Relaxed structures: Fm-3m CoSi2(110) on P63/m Nb3Te4(10-10)

6 cells of CoSi2(110) on 3 of Nb3Te4(10-10), with [1-1-4] along [0001]; the film is strained by +1.3% and −2.8% in the plane and +1.0% along its normal. The learned potential PET-MAD placed the film on the substrate, for up to three pairs of terminations. DFT then relaxed up to 6 Å on each side of the interface, with the rest of the substrate held and the rest of the film rigid, and the same atoms of each slab alone.

The interface (42 Co, 36 Nb, 84 Si and 48 Te atoms), relaxed in r2SCAN+rVV10:
210
Lattice="-10.9446 0 0 -3.6482 -10.7519 0 0 0 44.8" pbc="T T F"
Te -11.854 -8.761 7.261
Te -8.206 -8.761 7.261
Te -4.557 -8.761 7.261
Te -10.031 -5.461 7.576
Te -6.383 -5.461 7.576
Te -2.735 -5.461 7.576
Te -10.032 -1.452 7.764
Te -6.384 -1.452 7.764
Te -2.735 -1.452 7.764
Nb -11.856 -3.443 8.496
Nb -8.208 -3.443 8.496
Nb -4.559 -3.443 8.496
Nb -13.68 -9.395 9.228
Nb -10.032 -9.395 9.228
Nb -6.384 -9.395 9.228
Nb -11.857 -6.931 9.341
Nb -8.209 -6.931 9.341
Nb -4.561 -6.931 9.341
Nb -10.034 -2.319 10.457
Nb -6.386 -2.319 10.457
Nb -2.738 -2.319 10.457
Te -8.207 -0.108 10.896
Te -4.559 -0.108 10.896
Te -0.911 -0.108 10.896
Te -11.859 -4.38 11.054
Te -8.211 -4.38 11.054
Te -4.563 -4.38 11.054
Te -10.032 -7.598 11.342
Te -6.383 -7.598 11.342
Te -2.735 -7.598 11.342
Nb -13.681 -10.085 13.041
Nb -10.033 -10.085 13.041
Nb -6.384 -10.085 13.041
Te -10.033 -2.099 13.382
Te -6.384 -2.099 13.382
Te -2.736 -2.099 13.382
Te -11.857 -8.653 14.585
Te -8.208 -8.653 14.585
Te -4.56 -8.653 14.585
Nb -8.208 -0.667 14.926
Nb -4.56 -0.667 14.926
Nb -0.912 -0.667 14.926
Te -11.857 -3.217 16.521
Te -8.208 -3.217 16.521
Te -4.56 -3.217 16.521
Te -10.033 -6.494 17.122
Te -6.384 -6.494 17.122
Te -2.736 -6.494 17.122
Te -10.033 0 17.087
Te -6.384 0 17.087
Te -2.736 0 17.087
Nb -11.857 -8.547 17.591
Nb -8.208 -8.547 17.591
Nb -4.56 -8.547 17.591
Nb -10.033 -3.838 18.533
Nb -6.384 -3.838 18.533
Nb -2.736 -3.838 18.533
Nb -8.208 -1.538 18.745
Nb -4.56 -1.538 18.745
Nb -0.912 -1.538 18.745
Nb -10.023 -7.592 19.698
Nb -6.381 -7.599 19.696
Nb -2.732 -7.572 19.716
Te -11.856 -9.624 20.171
Te -8.204 -9.638 20.166
Te -4.543 -9.627 20.17
Te -11.838 -5.38 20.163
Te -8.203 -5.397 20.16
Te -4.579 -5.374 20.189
Te -10.023 -2.135 20.746
Te -2.734 -2.131 20.742
Te -6.398 -2.142 20.753
Nb -2.694 -4.657 22.237
Nb -9.986 -4.691 22.255
Nb -6.465 -4.697 22.301
Te -10.001 -7.482 22.729
Te -6.343 -7.52 22.736
Te -2.678 -7.432 22.771
Te -4.584 -3.151 23.729
Te -11.861 -3.091 23.732
Te -8.271 -3.261 23.875
Nb -4.578 -5.89 24.104
Nb -11.717 -5.866 24.161
Nb -8.136 -6.08 24.292
Co -5.445 -7.621 26.116
Co -4.264 -3.995 26.136
Si -9.558 -8.024 26.242
Si -6.163 -5.42 26.221
Co -9.01 -2.244 26.168
Si -4.802 -9.818 26.285
Co -11.44 -9.389 26.258
Si -7.295 -8.925 26.29
Si -3.489 -6.264 26.31
Co -10.274 -5.869 26.253
Si -10.859 -3.671 26.254
Si -4.83 -1.707 26.337
Si -7.18 -0.822 26.317
Co -2.999 -0.389 26.252
Si -9.633 -0.015 26.283
Si -12.076 -7.23 26.41
Si -8.491 -4.522 26.379
Si -2.465 -2.593 26.355
Co -3.571 -10.28 28.14
Si -12.682 -8.948 28.141
Si -4.242 -8.077 28.086
Si -6.603 -7.142 28.091
Si -3.021 -4.473 28.098
Si -5.379 -3.533 28.109
Co -1.147 -3.128 28.066
Si -7.847 -2.676 28.11
Si -10.24 -1.757 28.086
Si -1.763 -0.872 28.119
Si -7.818 -10.697 28.16
Si -10.278 -9.853 28.153
Co -8.444 -8.5 28.221
Co -2.41 -6.71 28.178
Si -9.066 -6.298 28.198
Si -11.475 -5.367 28.162
Co -7.197 -4.892 28.166
Co -6.014 -1.327 28.218
Si -4.777 -9.808 30.034
Co -11.493 -9.385 30.04
Co -5.413 -7.596 30.011
Si -12.109 -7.17 30.044
Si -8.437 -4.434 30.038
Co -4.179 -4.01 30.02
Si -10.898 -3.58 30.01
Si -2.337 -2.654 30.012
Co -9.06 -2.222 30.012
Co -2.949 -0.439 30.035
Si -9.675 -0.006 30.038
Si -7.226 -8.978 30.065
Si -9.665 -8.014 30.06
Si -3.582 -6.225 30.064
Co -10.279 -5.793 30.062
Si -6.01 -5.382 30.052
Si -4.781 -1.797 30.057
Si -7.238 -0.844 30.068
Si -7.828 -10.71 31.935
Co -3.578 -10.282 31.936
Si -10.274 -9.854 31.936
Si -12.692 -8.918 31.935
Co -8.443 -8.49 31.936
Si -4.194 -8.062 31.936
Si -6.612 -7.126 31.935
Co -2.362 -6.698 31.936
Si -9.058 -6.27 31.936
Si -11.476 -5.335 31.935
Co -7.227 -4.906 31.936
Si -2.978 -4.478 31.936
Si -5.395 -3.542 31.935
Co -1.146 -3.114 31.936
Si -7.842 -2.686 31.936
Si -10.26 -1.75 31.935
Co -6.011 -1.322 31.936
Si -1.762 -0.894 31.936
Si -4.793 -9.812 33.797
Co -11.487 -9.39 33.845
Si -7.231 -8.965 33.8
Si -9.658 -8.02 33.797
Co -5.406 -7.598 33.845
Si -12.095 -7.173 33.8
Si -3.577 -6.228 33.797
Co -10.27 -5.806 33.845
Si -6.015 -5.381 33.8
Si -8.441 -4.436 33.797
Co -4.19 -4.014 33.845
Si -10.879 -3.589 33.8
Si -2.361 -2.644 33.797
Co -9.054 -2.222 33.845
Si -4.799 -1.797 33.8
Si -7.226 -0.852 33.797
Co -2.974 -0.43 33.845
Si -9.663 -0.005 33.8
Si -7.825 -10.712 35.734
Co -3.585 -10.283 35.668
Si -10.285 -9.851 35.737
Si -12.69 -8.92 35.734
Co -8.449 -8.491 35.668
Si -4.204 -8.059 35.737
Si -6.609 -7.128 35.734
Co -2.369 -6.699 35.668
Si -9.069 -6.267 35.737
Si -11.474 -5.336 35.734
Co -7.233 -4.907 35.668
Si -2.988 -4.475 35.737
Si -5.393 -3.544 35.734
Co -1.153 -3.115 35.668
Si -7.853 -2.683 35.737
Si -10.257 -1.752 35.734
Co -6.017 -1.323 35.668
Si -1.772 -0.891 35.737
Si -4.806 -9.805 37.535
Si -7.223 -8.961 37.535
Si -9.67 -8.013 37.535
Si -12.088 -7.169 37.535
Si -3.59 -6.221 37.535
Si -6.007 -5.377 37.535
Si -8.454 -4.429 37.535
Si -10.872 -3.585 37.535
Si -2.374 -2.637 37.535
Si -4.791 -1.793 37.535
Si -7.238 -0.845 37.535
Si -9.656 -0.001 37.535
Co -11.489 -9.383 37.59
Co -5.408 -7.591 37.59
Co -10.273 -5.799 37.59
Co -4.192 -4.007 37.59
Co -9.056 -2.215 37.59
Co -2.976 -0.423 37.59

The strained slab of Fm-3m CoSi2(110) alone (42 Co and 84 Si atoms), relaxed in r2SCAN+rVV10:
126
Lattice="-10.9446 0 0 -3.6482 -10.7519 0 0 0 25.6" pbc="T T F"
Co -11.474 -9.366 7.101
Co -5.394 -7.574 7.101
Co -10.258 -5.782 7.101
Co -4.178 -3.99 7.101
Co -9.042 -2.198 7.101
Co -2.962 -0.406 7.101
Si -13.296 -10.737 7.194
Si -4.788 -9.787 7.195
Si -7.215 -8.945 7.194
Si -9.652 -7.995 7.195
Si -12.08 -7.153 7.194
Si -3.572 -6.203 7.195
Si -5.999 -5.361 7.194
Si -8.436 -4.411 7.195
Si -10.864 -3.569 7.194
Si -2.356 -2.619 7.195
Si -4.783 -1.777 7.194
Si -7.22 -0.827 7.195
Si -7.81 -10.694 8.995
Co -3.569 -10.262 9.042
Si -10.273 -9.83 8.995
Si -12.674 -8.902 8.995
Co -8.434 -8.47 9.042
Si -4.193 -8.038 8.995
Si -6.594 -7.11 8.995
Co -2.353 -6.678 9.042
Si -9.057 -6.246 8.995
Si -11.458 -5.318 8.995
Co -7.218 -4.886 9.042
Si -2.977 -4.454 8.995
Si -5.378 -3.526 8.995
Co -1.137 -3.094 9.042
Si -7.841 -2.662 8.995
Si -10.242 -1.734 8.995
Co -6.002 -1.302 9.042
Si -1.761 -0.87 8.995
Si -13.298 -10.739 10.917
Si -4.784 -9.785 10.918
Co -11.473 -9.366 10.894
Si -7.217 -8.947 10.917
Si -9.649 -7.993 10.918
Co -5.393 -7.574 10.894
Si -12.082 -7.155 10.917
Si -3.568 -6.201 10.918
Co -10.257 -5.782 10.894
Si -6.001 -5.363 10.917
Si -8.432 -4.409 10.918
Co -4.177 -3.99 10.894
Si -10.866 -3.571 10.917
Si -2.352 -2.617 10.918
Co -9.041 -2.198 10.894
Si -4.785 -1.779 10.917
Si -7.216 -0.825 10.918
Co -2.961 -0.406 10.894
Si -7.818 -10.691 12.8
Co -3.569 -10.262 12.801
Si -10.264 -9.834 12.801
Si -12.682 -8.899 12.8
Co -8.433 -8.47 12.801
Si -4.184 -8.042 12.801
Si -6.602 -7.107 12.8
Co -2.353 -6.678 12.801
Si -9.048 -6.25 12.801
Si -11.466 -5.315 12.8
Co -7.217 -4.886 12.801
Si -2.968 -4.458 12.801
Si -5.386 -3.523 12.8
Co -1.136 -3.094 12.801
Si -7.832 -2.666 12.801
Si -10.25 -1.731 12.8
Co -6.001 -1.302 12.801
Si -1.752 -0.874 12.801
Si -13.301 -10.737 14.665
Si -4.784 -9.792 14.662
Co -11.477 -9.37 14.709
Si -7.221 -8.945 14.665
Si -9.648 -8 14.662
Co -5.396 -7.578 14.709
Si -12.085 -7.153 14.665
Si -3.567 -6.208 14.662
Co -10.261 -5.786 14.709
Si -6.005 -5.361 14.665
Si -8.432 -4.416 14.662
Co -4.18 -3.994 14.709
Si -10.869 -3.569 14.665
Si -2.351 -2.624 14.662
Co -9.044 -2.202 14.709
Si -4.789 -1.777 14.665
Si -7.216 -0.832 14.662
Co -2.964 -0.41 14.709
Co -3.575 -10.263 16.533
Co -8.439 -8.471 16.533
Co -2.359 -6.679 16.533
Co -7.223 -4.887 16.533
Co -1.143 -3.095 16.533
Co -6.007 -1.303 16.533
Si -7.815 -10.692 16.599
Si -10.275 -9.831 16.601
Si -12.68 -8.9 16.599
Si -4.194 -8.039 16.601
Si -6.599 -7.108 16.599
Si -9.059 -6.247 16.601
Si -11.464 -5.316 16.599
Si -2.978 -4.455 16.601
Si -5.383 -3.524 16.599
Si -7.843 -2.663 16.601
Si -10.248 -1.732 16.599
Si -1.762 -0.871 16.601
Si -13.294 -10.733 18.4
Si -4.796 -9.785 18.399
Si -7.213 -8.941 18.4
Si -9.66 -7.993 18.399
Si -12.078 -7.149 18.4
Si -3.58 -6.201 18.399
Si -5.997 -5.357 18.4
Si -8.444 -4.409 18.399
Si -10.862 -3.565 18.4
Si -2.364 -2.617 18.399
Si -4.781 -1.773 18.4
Si -7.228 -0.825 18.399
Co -11.479 -9.363 18.455
Co -5.398 -7.571 18.455
Co -10.263 -5.779 18.455
Co -4.182 -3.987 18.455
Co -9.046 -2.195 18.455
Co -2.966 -0.403 18.455

The interface (42 Co, 36 Nb, 84 Si and 48 Te atoms), relaxed in r2SCAN+rVV10:
210
Lattice="-10.9446 0 0 -3.6482 -10.7519 0 0 0 43.2" pbc="T T F"
Te -10.031 -7.513 6.537
Te -6.383 -7.513 6.537
Te -2.734 -7.513 6.537
Nb -10.032 -4.837 6.533
Nb -6.384 -4.837 6.533
Nb -2.736 -4.837 6.533
Te -11.858 -3.182 7.798
Te -8.21 -3.182 7.798
Te -4.562 -3.182 7.798
Nb -11.854 -6.046 8.171
Nb -8.206 -6.046 8.171
Nb -4.558 -6.046 8.171
Te -11.858 -8.616 9.8
Te -8.21 -8.616 9.8
Te -4.562 -8.616 9.8
Te -10.031 -5.38 10.362
Te -6.383 -5.38 10.362
Te -2.735 -5.38 10.362
Te -10.032 -1.142 10.377
Te -6.384 -1.142 10.377
Te -2.736 -1.142 10.377
Nb -11.858 -3.181 10.861
Nb -8.21 -3.181 10.861
Nb -4.562 -3.181 10.861
Nb -13.681 -9.214 11.808
Nb -10.033 -9.214 11.808
Nb -6.384 -9.214 11.808
Nb -11.857 -6.914 12.021
Nb -8.208 -6.914 12.021
Nb -4.56 -6.914 12.021
Nb -10.033 -2.205 12.963
Nb -6.384 -2.205 12.963
Nb -2.736 -2.205 12.963
Te -11.857 -4.258 13.432
Te -8.208 -4.258 13.432
Te -4.56 -4.258 13.432
Te -8.208 0 13.466
Te -4.56 0 13.466
Te -0.912 0 13.466
Te -10.033 -7.535 14.033
Te -6.384 -7.535 14.033
Te -2.736 -7.535 14.033
Nb -13.681 -10.085 15.628
Nb -10.033 -10.085 15.628
Nb -6.384 -10.085 15.628
Te -10.033 -2.099 15.969
Te -6.384 -2.099 15.969
Te -2.736 -2.099 15.969
Te -11.857 -8.653 17.172
Te -8.208 -8.653 17.172
Te -4.56 -8.653 17.172
Nb -8.208 -0.667 17.513
Nb -4.56 -0.667 17.513
Nb -0.912 -0.667 17.513
Te -4.579 -3.288 19.021
Te -11.847 -3.284 19.068
Te -8.222 -3.274 19.07
Te -13.656 -10.714 19.647
Te -10.053 -10.685 19.639
Te -6.405 -10.705 19.616
Te -6.388 -6.521 19.717
Te -2.74 -6.492 19.687
Te -10.027 -6.492 19.818
Nb -4.541 -8.542 20.149
Nb -11.893 -8.503 20.264
Nb -8.201 -8.523 20.255
Nb -6.386 -3.954 21.039
Nb -10.038 -3.863 21.113
Nb -2.774 -3.909 21.053
Nb -4.596 -1.498 21.149
Nb -8.145 -1.501 21.208
Nb -0.953 -1.468 21.158
Nb -6.411 -7.566 22.312
Nb -2.765 -7.505 22.296
Nb -10.001 -7.511 22.42
Te -4.592 -9.609 22.734
Te -8.237 -9.677 22.826
Te -4.554 -5.379 22.788
Te -11.848 -5.267 22.848
Te -11.845 -9.498 22.946
Te -8.149 -5.409 23.007
Te -6.354 -2.231 23.106
Te -2.757 -2.112 23.107
Te -10.032 -1.948 23.077
Co -12.949 -8.447 25.191
Co -7.031 -6.489 25.201
Co -8.218 -10.099 25.347
Si -6.43 -8.641 25.292
Si -2.634 -6.283 25.29
Co -11.808 -4.807 25.32
Si -3.809 -9.827 25.4
Si -8.87 -7.885 25.388
Si -11.116 -7.022 25.361
Si -5.206 -5.082 25.354
Co -5.862 -2.877 25.432
Co -10.497 -1.276 25.41
Si -7.577 -4.305 25.527
Si -1.407 -2.6 25.516
Si -4.023 -1.551 25.525
Si -12.384 -10.64 25.568
Si -10.017 -3.497 25.571
Si -6.38 -0.658 25.585
Co -5.142 -9.23 27.082
Si -3.269 -7.911 27.15
Co -3.911 -5.693 27.082
Si -6.976 -10.581 27.228
Si -11.837 -8.784 27.227
Si -5.782 -7.005 27.156
Si -8.159 -6.123 27.226
Si -2.086 -4.325 27.228
Si -4.55 -3.442 27.235
Co -2.709 -2.076 27.236
Si -0.859 -0.728 27.239
Si -9.365 -9.631 27.28
Co -10.005 -7.441 27.316
Si -10.652 -5.268 27.276
Si -9.385 -1.669 27.349
Co -8.78 -3.906 27.353
Si -6.969 -2.478 27.358
Co -7.57 -0.247 27.431
Co -8.147 -10.13 29.144
Si -3.967 -9.7 29.094
Si -6.315 -8.777 29.09
Co -13.08 -8.34 29.111
Co -6.929 -6.571 29.113
Si -2.744 -6.13 29.091
Si -5.095 -5.216 29.09
Co -11.859 -4.771 29.148
Si -1.518 -2.552 29.139
Si -3.894 -1.608 29.142
Si -12.489 -10.541 29.219
Si -8.775 -7.915 29.168
Si -11.235 -6.986 29.169
Si -7.537 -4.364 29.189
Si -10.037 -3.398 29.187
Co -5.712 -2.999 29.161
Co -10.643 -1.169 29.16
Si -6.298 -0.775 29.214
Si -6.97 -10.611 31.041
Si -9.388 -9.675 31.04
Co -5.138 -9.247 31.041
Si -11.834 -8.819 31.041
Si -3.307 -7.883 31.04
Co -10.003 -7.455 31.041
Si -5.754 -7.027 31.041
Si -8.171 -6.091 31.04
Co -3.922 -5.663 31.041
Si -10.618 -5.235 31.041
Si -2.091 -4.3 31.04
Co -8.787 -3.871 31.041
Si -4.538 -3.443 31.041
Si -6.955 -2.508 31.04
Co -2.706 -2.079 31.041
Si -9.402 -1.651 31.041
Si -0.875 -0.716 31.04
Co -7.571 -0.287 31.041
Si -12.434 -10.569 32.902
Co -8.182 -10.147 32.949
Si -3.927 -9.722 32.905
Si -6.353 -8.777 32.902
Co -13.047 -8.355 32.949
Si -8.791 -7.93 32.905
Si -11.218 -6.985 32.902
Co -6.966 -6.563 32.949
Si -2.711 -6.138 32.905
Si -5.137 -5.193 32.902
Co -11.831 -4.771 32.949
Si -7.575 -4.346 32.905
Si -10.002 -3.401 32.902
Co -5.75 -2.979 32.949
Si -1.494 -2.554 32.905
Si -3.921 -1.609 32.902
Co -10.614 -1.187 32.949
Si -6.359 -0.762 32.905
Si -6.981 -10.608 34.841
Si -9.385 -9.677 34.839
Co -5.145 -9.248 34.773
Si -11.845 -8.816 34.841
Si -3.305 -7.885 34.839
Co -10.009 -7.456 34.773
Si -5.764 -7.024 34.841
Si -8.169 -6.093 34.839
Co -3.929 -5.664 34.773
Si -10.629 -5.232 34.841
Si -2.089 -4.301 34.839
Co -8.793 -3.872 34.773
Si -4.548 -3.44 34.841
Si -6.953 -2.509 34.839
Co -2.713 -2.08 34.773
Si -9.413 -1.648 34.841
Si -0.873 -0.717 34.839
Co -7.577 -0.288 34.773
Si -12.446 -10.562 36.639
Si -3.919 -9.718 36.639
Si -6.366 -8.77 36.639
Si -8.784 -7.926 36.639
Si -11.23 -6.978 36.639
Si -2.703 -6.134 36.639
Si -5.15 -5.186 36.639
Si -7.567 -4.342 36.639
Si -10.014 -3.394 36.639
Si -1.487 -2.55 36.639
Si -3.934 -1.602 36.639
Si -6.351 -0.758 36.639
Co -8.184 -10.14 36.695
Co -13.049 -8.348 36.695
Co -6.968 -6.556 36.695
Co -11.833 -4.764 36.695
Co -5.752 -2.972 36.695
Co -10.617 -1.18 36.695
